Relaxed surfaces of Ni4B3 (C2/c)

Miller indices refer to the conventional cell with roughly a = 6.4 Å, b = 4.9 Å, c = 7.8 Å, beta = 103.3°. A slab's termination, or an adsorbate's site, needn't be the most stable one. Unless it was free, the lattice is the bulk crystal's, which may come from another functional.

A (11-1) slab (18 B and 24 Ni atoms), relaxed in RPBE:
42
Lattice="4.0461 0 0 0.2669 8.2668 0 0 0 23.8381" pbc="T T F"
Ni 1.962 3.2 7.077
Ni 3.984 1.639 7.272
Ni 2.081 5.825 7.267
B 4.062 6.434 7.518
B 2.008 1.272 7.637
B 3.224 7.997 7.656
Ni 4.037 4.445 8.086
Ni 1.196 7.925 8.254
B 3.042 2.718 8.706
B 2.026 4.33 8.774
B 1.082 5.986 9.034
Ni 1.01 2.407 9.414
Ni 3.117 6.515 9.428
Ni 2.977 0.791 9.534
Ni 1.004 4.702 10.617
Ni 2.983 3.075 10.803
Ni 1.087 7.213 10.823
B 3.097 7.769 11.142
B 1.919 1.166 11.305
B 0.968 2.786 11.461
Ni 3.967 1.066 11.937
Ni 3.024 5.829 11.901
B 1.977 4.109 12.377
B 1.026 5.729 12.533
B 4.161 7.393 12.696
Ni 4.008 3.82 13.035
Ni 2.125 7.949 13.015
Ni 1.941 2.193 13.222
Ni 4.014 6.104 14.304
Ni 3.874 0.38 14.41
Ni 1.935 4.488 14.424
B 1.863 0.909 14.805
B 0.919 2.565 15.064
B 3.949 4.177 15.132
Ni 2.016 7.237 15.585
Ni 2.954 2.451 15.752
B 0.937 5.623 16.202
B 4.034 7.165 16.182
B 2.929 0.461 16.32
Ni 0.864 1.07 16.571
Ni 3.007 5.256 16.567
Ni 0.983 3.695 16.761

A (11-1) slab with H added as an adsorbate (36 B, 1 H and 48 Ni atoms), relaxed in RPBE with the first 44 atoms held:
85
Lattice="8.0921 0 0 0.2669 8.2668 0 0 0 23.8381" pbc="T T F"
Ni 1.962 3.2 5.827
Ni 6.008 3.2 5.827
Ni 3.984 1.639 6.022
Ni 8.03 1.639 6.022
Ni 2.081 5.825 6.017
Ni 6.127 5.825 6.017
B 4.062 6.434 6.268
B 8.108 6.434 6.268
B 2.008 1.272 6.387
B 6.054 1.272 6.387
B 3.224 7.997 6.406
B 7.27 7.997 6.406
Ni 4.037 4.445 6.836
Ni 8.083 4.445 6.836
Ni 1.196 7.925 7.004
Ni 5.242 7.925 7.004
B 3.042 2.718 7.456
B 7.088 2.718 7.456
B 2.026 4.33 7.524
B 6.072 4.33 7.524
B 1.082 5.986 7.784
B 5.128 5.986 7.784
Ni 1.01 2.407 8.164
Ni 5.056 2.407 8.164
Ni 3.117 6.515 8.178
Ni 7.163 6.515 8.178
Ni 2.977 0.791 8.284
Ni 7.023 0.791 8.284
Ni 1.004 4.702 9.367
Ni 5.05 4.702 9.367
Ni 2.983 3.075 9.553
Ni 7.029 3.075 9.553
Ni 1.087 7.213 9.573
Ni 5.133 7.213 9.573
B 3.097 7.769 9.892
B 7.143 7.769 9.892
B 1.919 1.166 10.055
B 5.965 1.166 10.055
B 0.968 2.786 10.211
B 5.014 2.786 10.211
Ni 3.967 1.066 10.687
Ni 8.013 1.066 10.687
Ni 3.024 5.829 10.651
Ni 7.07 5.829 10.651
B 1.976 4.114 11.138
B 6.022 4.108 11.127
B 1.025 5.734 11.278
B 5.072 5.727 11.289
B 4.167 7.39 11.446
B 8.212 7.394 11.451
Ni 4.002 3.82 11.789
Ni 8.057 3.821 11.783
Ni 2.128 7.945 11.766
Ni 6.185 7.953 11.767
Ni 1.949 2.19 11.956
Ni 5.987 2.195 11.97
Ni 3.883 0.381 13.149
Ni 3.995 6.108 13.056
Ni 8.06 6.102 13.05
Ni 7.944 0.393 13.182
Ni 1.918 4.448 13.212
Ni 5.975 4.501 13.166
B 1.867 0.904 13.547
B 5.924 0.896 13.559
B 0.901 2.548 13.77
B 4.966 2.562 13.807
B 3.949 4.188 13.886
B 7.991 4.176 13.895
Ni 6.059 7.223 14.326
Ni 1.987 7.252 14.358
Ni 2.972 2.439 14.47
Ni 6.978 2.445 14.492
B 0.916 5.583 14.929
B 4.974 5.621 14.949
B 4.026 7.163 14.933
B 8.072 7.135 14.959
B 6.983 0.439 15.077
B 2.928 0.455 15.052
Ni 4.909 1.056 15.311
Ni 7.033 5.239 15.324
Ni 2.999 5.268 15.315
Ni 0.865 1.111 15.373
Ni 0.986 3.633 15.548
Ni 5.016 3.69 15.506
H 0.85 2.274 16.503

A (11-1) slab with H added as an adsorbate (36 B, 1 H and 48 Ni atoms), relaxed in RPBE with the first 44 atoms held:
85
Lattice="8.0921 0 0 0.2669 8.2668 0 0 0 23.8381" pbc="T T F"
Ni 1.962 3.2 5.827
Ni 6.008 3.2 5.827
Ni 3.984 1.639 6.022
Ni 8.03 1.639 6.022
Ni 2.081 5.825 6.017
Ni 6.127 5.825 6.017
B 4.062 6.434 6.268
B 8.108 6.434 6.268
B 2.008 1.272 6.387
B 6.054 1.272 6.387
B 3.224 7.997 6.406
B 7.27 7.997 6.406
Ni 4.037 4.445 6.836
Ni 8.083 4.445 6.836
Ni 1.196 7.925 7.004
Ni 5.242 7.925 7.004
B 3.042 2.718 7.456
B 7.088 2.718 7.456
B 2.026 4.33 7.524
B 6.072 4.33 7.524
B 1.082 5.986 7.784
B 5.128 5.986 7.784
Ni 1.01 2.407 8.164
Ni 5.056 2.407 8.164
Ni 3.117 6.515 8.178
Ni 7.163 6.515 8.178
Ni 2.977 0.791 8.284
Ni 7.023 0.791 8.284
Ni 1.004 4.702 9.367
Ni 5.05 4.702 9.367
Ni 2.983 3.075 9.553
Ni 7.029 3.075 9.553
Ni 1.087 7.213 9.573
Ni 5.133 7.213 9.573
B 3.097 7.769 9.892
B 7.143 7.769 9.892
B 1.919 1.166 10.055
B 5.965 1.166 10.055
B 0.968 2.786 10.211
B 5.014 2.786 10.211
Ni 3.967 1.066 10.687
Ni 8.013 1.066 10.687
Ni 3.024 5.829 10.651
Ni 7.07 5.829 10.651
B 1.979 4.11 11.125
B 6.024 4.106 11.127
B 1.026 5.729 11.287
B 5.075 5.731 11.273
B 8.209 7.396 11.449
B 4.159 7.396 11.45
Ni 2.128 7.967 11.75
Ni 4.01 3.817 11.788
Ni 8.056 3.811 11.787
Ni 6.171 7.95 11.772
Ni 1.946 2.198 11.96
Ni 5.988 2.189 11.971
Ni 4.039 6.102 13.049
Ni 8.049 6.107 13.048
Ni 3.855 0.355 13.19
Ni 7.933 0.391 13.164
Ni 1.935 4.511 13.161
Ni 5.992 4.479 13.172
B 1.873 0.907 13.568
B 5.911 0.901 13.554
B 0.921 2.556 13.79
B 4.979 2.558 13.81
B 3.96 4.193 13.883
B 8.002 4.181 13.878
Ni 2.021 7.207 14.232
Ni 6.067 7.233 14.327
Ni 2.973 2.463 14.424
Ni 7.018 2.438 14.495
B 0.939 5.632 14.943
B 4.032 7.167 14.919
B 8.093 7.167 14.945
B 4.987 5.624 14.957
B 6.977 0.448 15.093
B 2.885 0.421 15.218
Ni 4.927 1.08 15.311
Ni 3.011 5.267 15.31
Ni 7.055 5.255 15.319
Ni 0.852 1.04 15.357
Ni 0.987 3.693 15.493
Ni 5.036 3.692 15.503
H 2.279 0.71 16.325

A (11-1) slab with O2H added as an adsorbate (36 B, 1 H, 48 Ni and 2 O atoms), relaxed in RPBE with the first 44 atoms held:
87
Lattice="8.0921 0 0 0.2669 8.2668 0 0 0 23.8381" pbc="T T F"
Ni 1.962 3.2 5.827
Ni 6.008 3.2 5.827
Ni 3.984 1.639 6.022
Ni 8.03 1.639 6.022
Ni 2.081 5.825 6.017
Ni 6.127 5.825 6.017
B 4.062 6.434 6.268
B 8.108 6.434 6.268
B 2.008 1.272 6.387
B 6.054 1.272 6.387
B 3.224 7.997 6.406
B 7.27 7.997 6.406
Ni 4.037 4.445 6.836
Ni 8.083 4.445 6.836
Ni 1.196 7.925 7.004
Ni 5.242 7.925 7.004
B 3.042 2.718 7.456
B 7.088 2.718 7.456
B 2.026 4.33 7.524
B 6.072 4.33 7.524
B 1.082 5.986 7.784
B 5.128 5.986 7.784
Ni 1.01 2.407 8.164
Ni 5.056 2.407 8.164
Ni 3.117 6.515 8.178
Ni 7.163 6.515 8.178
Ni 2.977 0.791 8.284
Ni 7.023 0.791 8.284
Ni 1.004 4.702 9.367
Ni 5.05 4.702 9.367
Ni 2.983 3.075 9.553
Ni 7.029 3.075 9.553
Ni 1.087 7.213 9.573
Ni 5.133 7.213 9.573
B 3.097 7.769 9.892
B 7.143 7.769 9.892
B 1.919 1.166 10.055
B 5.965 1.166 10.055
B 0.968 2.786 10.211
B 5.014 2.786 10.211
Ni 3.967 1.066 10.687
Ni 8.013 1.066 10.687
Ni 3.024 5.829 10.651
Ni 7.07 5.829 10.651
B 1.98 4.114 11.121
B 6.025 4.105 11.128
B 1.024 5.729 11.268
B 5.073 5.73 11.292
B 8.206 7.401 11.442
B 4.159 7.39 11.474
Ni 4.01 3.824 11.782
Ni 8.066 3.81 11.787
Ni 2.129 7.963 11.761
Ni 6.173 7.956 11.771
Ni 1.961 2.204 11.943
Ni 5.988 2.189 11.973
Ni 8.048 6.098 13.012
Ni 4.024 6.086 13.09
Ni 3.837 0.352 13.221
Ni 7.933 0.379 13.178
Ni 1.957 4.536 13.165
Ni 6.001 4.465 13.169
B 1.837 0.932 13.525
B 5.904 0.893 13.567
B 4.97 2.483 13.828
B 0.948 2.556 13.867
B 3.989 4.165 13.876
B 8.056 4.151 13.889
Ni 6.089 7.206 14.293
Ni 2.091 7.255 14.272
Ni 2.984 2.465 14.355
Ni 7.038 2.429 14.504
B 0.949 5.642 14.787
B 5.036 5.563 14.894
B 8.118 7.159 14.902
B 4.125 7.166 14.97
B 6.988 0.423 15.087
Ni 7.083 5.242 15.295
Ni 0.858 1.004 15.372
Ni 4.961 1.002 15.356
Ni 3.075 5.266 15.403
Ni 5.067 3.639 15.485
Ni 1.066 3.744 15.568
B 3.178 8.201 15.925
O 2.227 0.556 16.826
O 2.21 4.387 16.997
H 1.754 5.07 17.519

A (11-1) slab with O2H added as an adsorbate (36 B, 1 H, 48 Ni and 2 O atoms), relaxed in RPBE with the first 44 atoms held:
87
Lattice="8.0921 0 0 0.2669 8.2668 0 0 0 23.8381" pbc="T T F"
Ni 1.962 3.2 5.827
Ni 6.008 3.2 5.827
Ni 3.984 1.639 6.022
Ni 8.03 1.639 6.022
Ni 2.081 5.825 6.017
Ni 6.127 5.825 6.017
B 4.062 6.434 6.268
B 8.108 6.434 6.268
B 2.008 1.272 6.387
B 6.054 1.272 6.387
B 3.224 7.997 6.406
B 7.27 7.997 6.406
Ni 4.037 4.445 6.836
Ni 8.083 4.445 6.836
Ni 1.196 7.925 7.004
Ni 5.242 7.925 7.004
B 3.042 2.718 7.456
B 7.088 2.718 7.456
B 2.026 4.33 7.524
B 6.072 4.33 7.524
B 1.082 5.986 7.784
B 5.128 5.986 7.784
Ni 1.01 2.407 8.164
Ni 5.056 2.407 8.164
Ni 3.117 6.515 8.178
Ni 7.163 6.515 8.178
Ni 2.977 0.791 8.284
Ni 7.023 0.791 8.284
Ni 1.004 4.702 9.367
Ni 5.05 4.702 9.367
Ni 2.983 3.075 9.553
Ni 7.029 3.075 9.553
Ni 1.087 7.213 9.573
Ni 5.133 7.213 9.573
B 3.097 7.769 9.892
B 7.143 7.769 9.892
B 1.919 1.166 10.055
B 5.965 1.166 10.055
B 0.968 2.786 10.211
B 5.014 2.786 10.211
Ni 3.967 1.066 10.687
Ni 8.013 1.066 10.687
Ni 3.024 5.829 10.651
Ni 7.07 5.829 10.651
B 1.976 4.112 11.136
B 6.023 4.11 11.123
B 1.025 5.732 11.276
B 5.071 5.725 11.292
B 4.169 7.392 11.445
B 8.213 7.396 11.45
Ni 4.001 3.816 11.791
Ni 8.054 3.82 11.786
Ni 2.126 7.943 11.772
Ni 6.191 7.956 11.77
Ni 1.945 2.189 11.959
Ni 5.982 2.199 11.962
Ni 8.059 6.106 13.049
Ni 3.887 0.383 13.143
Ni 3.985 6.116 13.055
Ni 7.951 0.39 13.204
Ni 1.92 4.454 13.204
Ni 5.973 4.519 13.156
B 5.919 0.903 13.549
B 1.865 0.907 13.566
B 0.909 2.562 13.786
B 4.963 2.577 13.786
B 3.947 4.197 13.881
B 8.008 4.183 13.904
Ni 6.051 7.233 14.335
Ni 2.975 2.448 14.439
Ni 1.986 7.247 14.373
Ni 6.977 2.461 14.454
B 0.918 5.568 14.911
B 4.971 5.623 14.939
B 8.065 7.132 14.935
B 4.021 7.159 14.942
B 2.944 0.457 15.038
B 6.98 0.45 15.07
Ni 4.919 1.082 15.305
Ni 3.002 5.257 15.324
Ni 7.028 5.25 15.323
Ni 0.873 1.117 15.406
Ni 5.022 3.691 15.494
Ni 0.955 3.641 15.6
O 1.024 2.279 16.994
H 7.253 1.945 17.418
O 7.955 2.404 17.926

A (11-1) slab with O2H added as an adsorbate (36 B, 1 H, 48 Ni and 2 O atoms), relaxed in RPBE with the first 44 atoms held:
87
Lattice="8.0921 0 0 0.2669 8.2668 0 0 0 23.8381" pbc="T T F"
Ni 1.962 3.2 5.827
Ni 6.008 3.2 5.827
Ni 3.984 1.639 6.022
Ni 8.03 1.639 6.022
Ni 2.081 5.825 6.017
Ni 6.127 5.825 6.017
B 4.062 6.434 6.268
B 8.108 6.434 6.268
B 2.008 1.272 6.387
B 6.054 1.272 6.387
B 3.224 7.997 6.406
B 7.27 7.997 6.406
Ni 4.037 4.445 6.836
Ni 8.083 4.445 6.836
Ni 1.196 7.925 7.004
Ni 5.242 7.925 7.004
B 3.042 2.718 7.456
B 7.088 2.718 7.456
B 2.026 4.33 7.524
B 6.072 4.33 7.524
B 1.082 5.986 7.784
B 5.128 5.986 7.784
Ni 1.01 2.407 8.164
Ni 5.056 2.407 8.164
Ni 3.117 6.515 8.178
Ni 7.163 6.515 8.178
Ni 2.977 0.791 8.284
Ni 7.023 0.791 8.284
Ni 1.004 4.702 9.367
Ni 5.05 4.702 9.367
Ni 2.983 3.075 9.553
Ni 7.029 3.075 9.553
Ni 1.087 7.213 9.573
Ni 5.133 7.213 9.573
B 3.097 7.769 9.892
B 7.143 7.769 9.892
B 1.919 1.166 10.055
B 5.965 1.166 10.055
B 0.968 2.786 10.211
B 5.014 2.786 10.211
Ni 3.967 1.066 10.687
Ni 8.013 1.066 10.687
Ni 3.024 5.829 10.651
Ni 7.07 5.829 10.651
B 1.979 4.112 11.142
B 6.023 4.111 11.123
B 1.026 5.731 11.275
B 5.07 5.725 11.287
B 4.168 7.389 11.445
B 8.211 7.395 11.45
Ni 4.003 3.816 11.794
Ni 8.058 3.822 11.778
Ni 2.123 7.945 11.769
Ni 6.187 7.959 11.766
Ni 1.946 2.19 11.963
Ni 5.985 2.2 11.958
Ni 8.064 6.1 13.049
Ni 3.877 0.368 13.148
Ni 3.998 6.104 13.053
Ni 7.945 0.378 13.198
Ni 1.921 4.442 13.223
Ni 5.985 4.505 13.161
B 5.906 0.903 13.538
B 1.859 0.918 13.578
B 0.918 2.564 13.798
B 4.967 2.577 13.792
B 3.96 4.192 13.889
B 8.016 4.157 13.894
Ni 2.012 7.236 14.344
Ni 6.058 7.234 14.333
Ni 6.982 2.446 14.445
Ni 2.979 2.448 14.457
B 0.947 5.592 14.904
B 4.983 5.619 14.935
B 4.032 7.161 14.939
B 8.077 7.154 14.907
B 2.944 0.459 15.046
B 6.968 0.46 15.062
Ni 4.919 1.077 15.301
Ni 3.018 5.26 15.335
Ni 7.06 5.263 15.312
Ni 0.855 1.09 15.388
Ni 5.045 3.692 15.499
Ni 0.976 3.671 15.603
O 0.887 1.653 17.401
O 0.969 3.158 17.403
H 1.784 1.443 17.73

A (001) slab (12 B and 16 Ni atoms), relaxed in RPBE with the first 14 atoms held:
28
Lattice="4.0461 0 0 -1.0294 3.9129 0 0 0 28.2976" pbc="T T F"
B 0.102 0.353 5.872
Ni 1.127 3.812 6.186
Ni 3.164 2.203 6.306
B 1.158 1.703 6.458
Ni 0.13 0.378 7.867
B 2.167 0.951 8.114
Ni 1.116 2.702 8.435
B 3.13 0.22 9.608
Ni 3.088 2.286 10.027
Ni 1.115 0.713 10.119
B 1.073 2.779 10.538
Ni 3.099 0.287 11.693
B 2.028 2.074 12.007
Ni 0.027 2.655 12.321
B 2.959 1.332 13.483
Ni 0.956 0.851 13.879
Ni 1.968 3.161 13.995
B -0.042 2.664 14.394
Ni 2.878 1.358 15.576
B 0.887 1.932 15.887
Ni -0.208 3.713 16.155
B 1.821 1.137 17.37
Ni 1.785 3.184 17.588
Ni -0.204 1.658 17.911
B -0.247 3.725 18.23
Ni 1.781 1.133 19.444
B 0.793 2.935 19.546
Ni 2.799 3.413 19.874

A (001) slab (12 B and 16 Ni atoms), relaxed in RPBE with the first 14 atoms held:
28
Lattice="4.0461 0 0 -1.0294 3.9129 0 0 0 28.2976" pbc="T T F"
Ni 2.817 3.424 5.901
B 0.808 2.949 6.234
Ni 1.794 1.148 6.348
B -0.237 3.732 7.548
Ni -0.192 1.664 7.897
Ni 1.796 3.191 8.176
B 1.836 1.149 8.425
Ni -0.192 3.711 9.608
B 0.879 1.924 9.922
Ni 2.88 1.343 10.236
B -0.046 2.668 11.392
Ni 1.963 3.153 11.811
Ni 0.944 0.845 11.902
B 2.953 1.33 12.321
Ni 0.029 2.649 13.485
B 2.027 2.069 13.802
Ni 3.108 0.284 14.09
B 1.081 2.81 15.276
Ni 1.123 0.752 15.604
Ni 3.105 2.305 15.802
B 3.119 0.236 16.165
Ni 1.131 2.73 17.361
B 2.197 0.989 17.671
Ni 0.159 0.404 17.888
B 1.184 1.718 19.319
Ni 3.188 2.222 19.441
Ni 1.152 3.832 19.6
B 0.127 0.37 19.889

A (001) slab with H added as an adsorbate (36 B, 1 H and 48 Ni atoms), relaxed in RPBE with the first 42 atoms held:
85
Lattice="-5.0755 3.9129 0 -1.9872 -7.8258 0 0 0 28.2976" pbc="T T F"
B -6.96 -3.56 5.872
B -2.914 -3.56 5.872
B -3.944 0.353 5.872
Ni -4.907 -4.013 6.186
Ni -5.936 -0.1 6.186
Ni -1.89 -0.1 6.186
Ni -2.869 -5.623 6.306
Ni -3.899 -1.71 6.306
Ni -4.928 2.203 6.306
B -5.904 -2.21 6.458
B -1.858 -2.21 6.458
B -2.888 1.703 6.458
Ni -6.933 -3.535 7.867
Ni -2.887 -3.535 7.867
Ni -3.916 0.378 7.867
B -4.896 -2.962 8.114
B -0.85 -2.962 8.114
B -1.879 0.951 8.114
Ni -4.918 -5.124 8.435
Ni -5.947 -1.211 8.435
Ni -1.901 -1.211 8.435
B -3.933 -3.693 9.608
B -4.962 0.22 9.608
B -0.916 0.22 9.608
Ni -2.945 -5.54 10.027
Ni -3.975 -1.627 10.027
Ni -5.004 2.286 10.027
Ni -5.948 -3.2 10.119
Ni -1.902 -3.2 10.119
Ni -2.931 0.713 10.119
B -4.96 -5.047 10.538
B -5.99 -1.134 10.538
B -1.944 -1.134 10.538
Ni -3.964 -3.626 11.693
Ni -4.993 0.287 11.693
Ni -0.947 0.287 11.693
B -4.005 -5.752 12.007
B -5.035 -1.839 12.007
B -0.989 -1.839 12.007
Ni -1.96 -5.171 12.321
Ni -2.99 -1.258 12.321
Ni -4.019 2.655 12.321
B -3.078 -6.492 13.482
B -4.105 -2.58 13.483
B -5.136 1.332 13.482
Ni -6.109 -3.06 13.879
Ni -2.064 -3.064 13.882
Ni -3.092 0.85 13.884
Ni -4.07 -4.663 13.998
Ni -5.096 -0.752 13.998
Ni -1.051 -0.753 13.993
B -2.031 -5.158 14.396
B -3.058 -1.248 14.396
B -4.091 2.663 14.394
Ni -3.156 -6.471 15.57
Ni -4.181 -2.558 15.578
Ni -5.221 1.358 15.574
B -6.175 -1.977 15.88
B -2.135 -1.981 15.894
B -3.161 1.929 15.881
Ni -6.235 -4.113 16.15
Ni -2.197 -4.113 16.167
Ni -3.246 -0.2 16.161
B -5.241 -2.77 17.361
B -1.192 -2.781 17.371
B -2.228 1.144 17.358
Ni -4.244 -4.635 17.611
Ni -5.281 -0.728 17.625
Ni -1.237 -0.727 17.58
Ni -2.192 -6.171 17.885
Ni -3.214 -2.26 17.917
Ni -4.252 1.662 17.901
B -6.291 -4.095 18.222
B -3.269 -0.185 18.232
B -2.22 -4.116 18.256
Ni -5.268 -2.773 19.415
Ni -1.218 -2.746 19.418
Ni -2.272 1.157 19.427
B -5.26 -4.872 19.55
B -2.212 -0.953 19.545
B -1.261 -4.891 19.673
Ni -3.288 -4.365 19.924
Ni -4.245 -0.497 19.887
Ni -0.222 -0.456 19.872
H -1.977 -5.038 20.762

A (001) slab with H added as an adsorbate (36 B, 1 H and 48 Ni atoms), relaxed in RPBE with the first 42 atoms held:
85
Lattice="-5.0755 3.9129 0 -1.9872 -7.8258 0 0 0 28.2976" pbc="T T F"
Ni -3.216 -4.402 5.901
Ni -4.245 -0.489 5.901
Ni -0.199 -0.489 5.901
B -5.225 -4.876 6.234
B -6.254 -0.964 6.234
B -2.208 -0.964 6.234
Ni -5.268 -2.765 6.348
Ni -1.222 -2.765 6.348
Ni -2.252 1.148 6.348
B -6.27 -4.094 7.548
B -2.224 -4.094 7.548
B -3.253 -0.181 7.548
Ni -2.18 -6.162 7.897
Ni -3.209 -2.249 7.897
Ni -4.239 1.664 7.897
Ni -4.237 -4.635 8.176
Ni -5.267 -0.722 8.176
Ni -1.221 -0.722 8.176
B -5.227 -2.764 8.425
B -1.181 -2.764 8.425
B -2.21 1.149 8.425
Ni -6.226 -4.115 9.608
Ni -2.18 -4.115 9.608
Ni -3.209 -0.202 9.608
B -6.184 -1.989 9.922
B -2.138 -1.989 9.922
B -3.167 1.924 9.922
Ni -3.154 -6.483 10.236
Ni -4.183 -2.57 10.236
Ni -5.212 1.343 10.236
B -2.033 -5.158 11.392
B -3.062 -1.245 11.392
B -4.092 2.668 11.392
Ni -4.07 -4.673 11.811
Ni -5.1 -0.76 11.811
Ni -1.054 -0.76 11.811
Ni -6.119 -3.068 11.902
Ni -2.073 -3.068 11.902
Ni -3.102 0.845 11.902
B -3.081 -6.496 12.321
B -4.11 -2.583 12.321
B -5.14 1.33 12.321
Ni -1.964 -5.168 13.483
Ni -2.981 -1.264 13.481
Ni -4.014 2.644 13.481
B -4.006 -5.762 13.806
B -5.037 -1.837 13.789
B -0.984 -1.839 13.803
Ni -3.979 -3.624 14.098
Ni -4.983 0.278 14.084
Ni -0.918 0.289 14.102
B -4.958 -5.022 15.276
B -5.987 -1.126 15.269
B -1.929 -1.102 15.275
Ni -1.895 -3.171 15.59
Ni -2.916 0.744 15.589
Ni -5.948 -3.178 15.697
Ni -2.932 -5.523 15.798
Ni -3.959 -1.611 15.786
Ni -4.989 2.292 15.79
B -4.976 0.226 16.143
B -3.946 -3.682 16.166
B -0.91 0.235 16.201
Ni -4.922 -5.105 17.354
Ni -5.941 -1.182 17.358
Ni -1.877 -1.202 17.352
B -4.893 -2.948 17.681
B -0.813 -2.938 17.658
B -1.855 0.979 17.694
Ni -2.859 -3.509 17.865
Ni -3.888 0.356 17.85
Ni -6.944 -3.528 17.993
B -5.895 -2.205 19.268
B -1.853 -2.211 19.31
B -2.878 1.699 19.277
Ni -4.925 2.161 19.346
Ni -2.877 -5.591 19.396
Ni -3.891 -1.705 19.418
Ni -4.873 -4.009 19.568
Ni -5.932 -0.101 19.598
Ni -1.907 -0.1 19.576
B -2.902 -3.561 19.872
B -3.938 0.356 19.861
B -6.91 -3.503 20.097
H -6.976 -3.601 21.303

A (001) slab with O2H added as an adsorbate (36 B, 1 H, 48 Ni and 2 O atoms), relaxed in RPBE with the first 42 atoms held:
87
Lattice="-5.0755 3.9129 0 -1.9872 -7.8258 0 0 0 28.2976" pbc="T T F"
Ni -3.216 -4.402 5.901
Ni -4.245 -0.489 5.901
Ni -0.199 -0.489 5.901
B -5.225 -4.876 6.234
B -6.254 -0.964 6.234
B -2.208 -0.964 6.234
Ni -5.268 -2.765 6.348
Ni -1.222 -2.765 6.348
Ni -2.252 1.148 6.348
B -6.27 -4.094 7.548
B -2.224 -4.094 7.548
B -3.253 -0.181 7.548
Ni -2.18 -6.162 7.897
Ni -3.209 -2.249 7.897
Ni -4.239 1.664 7.897
Ni -4.237 -4.635 8.176
Ni -5.267 -0.722 8.176
Ni -1.221 -0.722 8.176
B -5.227 -2.764 8.425
B -1.181 -2.764 8.425
B -2.21 1.149 8.425
Ni -6.226 -4.115 9.608
Ni -2.18 -4.115 9.608
Ni -3.209 -0.202 9.608
B -6.184 -1.989 9.922
B -2.138 -1.989 9.922
B -3.167 1.924 9.922
Ni -3.154 -6.483 10.236
Ni -4.183 -2.57 10.236
Ni -5.212 1.343 10.236
B -2.033 -5.158 11.392
B -3.062 -1.245 11.392
B -4.092 2.668 11.392
Ni -4.07 -4.673 11.811
Ni -5.1 -0.76 11.811
Ni -1.054 -0.76 11.811
Ni -6.119 -3.068 11.902
Ni -2.073 -3.068 11.902
Ni -3.102 0.845 11.902
B -3.081 -6.496 12.321
B -4.11 -2.583 12.321
B -5.14 1.33 12.321
Ni -1.956 -5.181 13.482
Ni -2.994 -1.255 13.48
Ni -4.009 2.651 13.482
B -4.001 -5.751 13.803
B -5.036 -1.849 13.804
B -0.99 -1.836 13.785
Ni -3.933 -3.623 14.106
Ni -5.01 0.289 14.096
Ni -0.935 0.279 14.082
B -4.946 -5.015 15.276
B -5.989 -1.109 15.276
B -1.94 -1.127 15.262
Ni -5.93 -3.173 15.593
Ni -2.924 0.742 15.588
Ni -1.903 -3.179 15.701
Ni -2.932 -5.533 15.794
Ni -3.964 -1.609 15.788
Ni -4.99 2.301 15.786
B -0.93 0.222 16.141
B -3.92 -3.673 16.212
B -4.977 0.231 16.166
Ni -5.947 -1.198 17.35
Ni -1.906 -1.185 17.348
Ni -4.897 -5.11 17.352
B -1.848 0.974 17.649
B -0.851 -2.952 17.688
B -4.866 -2.935 17.699
Ni -6.912 -3.544 17.85
Ni -3.886 0.4 17.864
Ni -2.891 -3.541 18.022
B -1.833 -2.186 19.243
Ni -2.869 -5.665 19.346
B -5.887 -2.21 19.284
B -2.881 1.701 19.31
Ni -3.884 -1.686 19.401
Ni -4.911 2.214 19.411
Ni -4.925 -4.017 19.573
Ni -5.888 -0.094 19.556
Ni -1.879 -0.103 19.592
B -6.95 -3.551 19.861
B -3.921 0.349 19.876
B -2.893 -3.503 20.188
O -2.776 -3.704 21.567
H -3.204 -1.814 21.82
O -2.941 -2.523 22.457

A (11-2) slab with H added as an adsorbate (36 B, 1 H and 48 Ni atoms), relaxed in RPBE with the first 42 atoms held:
85
Lattice="8.0921 0 0 -0.7625 10.3176 0 0 0 23.1075" pbc="T T F"
Ni 1.999 4.597 5.954
Ni 6.045 4.597 5.954
Ni -0.036 3.187 6.616
Ni 4.01 3.187 6.616
Ni 0.034 6.05 6.553
Ni 4.08 6.05 6.553
B 2.082 6.437 6.766
B 6.128 6.437 6.766
B 1.032 7.845 6.765
B 5.078 7.845 6.765
Ni 3.062 8.25 6.995
Ni 7.108 8.25 6.995
B 2.026 2.944 7.09
B 6.072 2.944 7.09
B 2.984 1.494 7.612
B 7.03 1.494 7.612
B 3.046 4.651 7.614
B 7.092 4.651 7.614
Ni 1.089 9.594 7.854
Ni 5.136 9.594 7.854
B 3.076 10.226 7.898
B 7.122 10.226 7.898
Ni 0.947 1.596 8.179
Ni 4.993 1.596 8.179
Ni 1.031 4.511 8.459
Ni 5.077 4.511 8.459
Ni 0.962 7.227 8.729
Ni 5.008 7.227 8.729
Ni 3.005 3.101 9.039
Ni 7.051 3.101 9.039
Ni 2.995 5.745 9.382
Ni 7.041 5.745 9.382
Ni 3.038 8.7 9.423
Ni 7.084 8.7 9.423
B 0.858 0.115 9.6
B 4.904 0.115 9.6
Ni 2.86 0.703 9.76
Ni 6.906 0.703 9.76
B 0.956 5.692 10.105
B 5.002 5.692 10.105
B 1.065 8.873 10.095
B 5.111 8.873 10.095
B 1.886 4.065 10.514
B 5.923 4.07 10.512
B 6.034 7.245 10.507
B 1.992 7.252 10.489
Ni 4.895 1.926 10.85
Ni 0.85 1.921 10.856
B 2.852 2.505 11.014
B 6.895 2.512 11.011
Ni -0.085 4.24 11.171
Ni 3.953 4.245 11.195
Ni -0.054 7.184 11.238
Ni 4 7.208 11.209
Ni -0.052 9.843 11.57
Ni 3.951 9.854 11.573
Ni 1.995 5.734 11.876
Ni 6.039 5.701 11.875
Ni 1.911 8.412 12.147
Ni 5.952 8.462 12.122
Ni 6.803 1.037 12.439
Ni 2.753 1.027 12.459
B -0.127 2.729 12.71
B 3.909 2.721 12.713
Ni 1.862 3.367 12.751
Ni 5.894 3.354 12.763
B 3.98 8.298 12.946
B 0.713 1.137 13.001
B 4.759 1.133 12.998
B -0.094 8.284 12.997
B 0.896 9.998 13.525
B 4.959 10.006 13.502
Ni -0.11 4.722 13.579
Ni 3.912 4.717 13.638
B 0.858 6.604 13.631
B 1.891 5.154 13.831
B 5.972 5.088 13.852
Ni 2.979 9.718 14.021
Ni 7.014 9.74 13.986
B 4.913 6.422 14.121
Ni 2.931 6.934 14.11
Ni 6.936 6.904 14.053
Ni 4.993 8.341 14.637
Ni 0.946 8.357 14.698
H 2.589 8.465 15.156
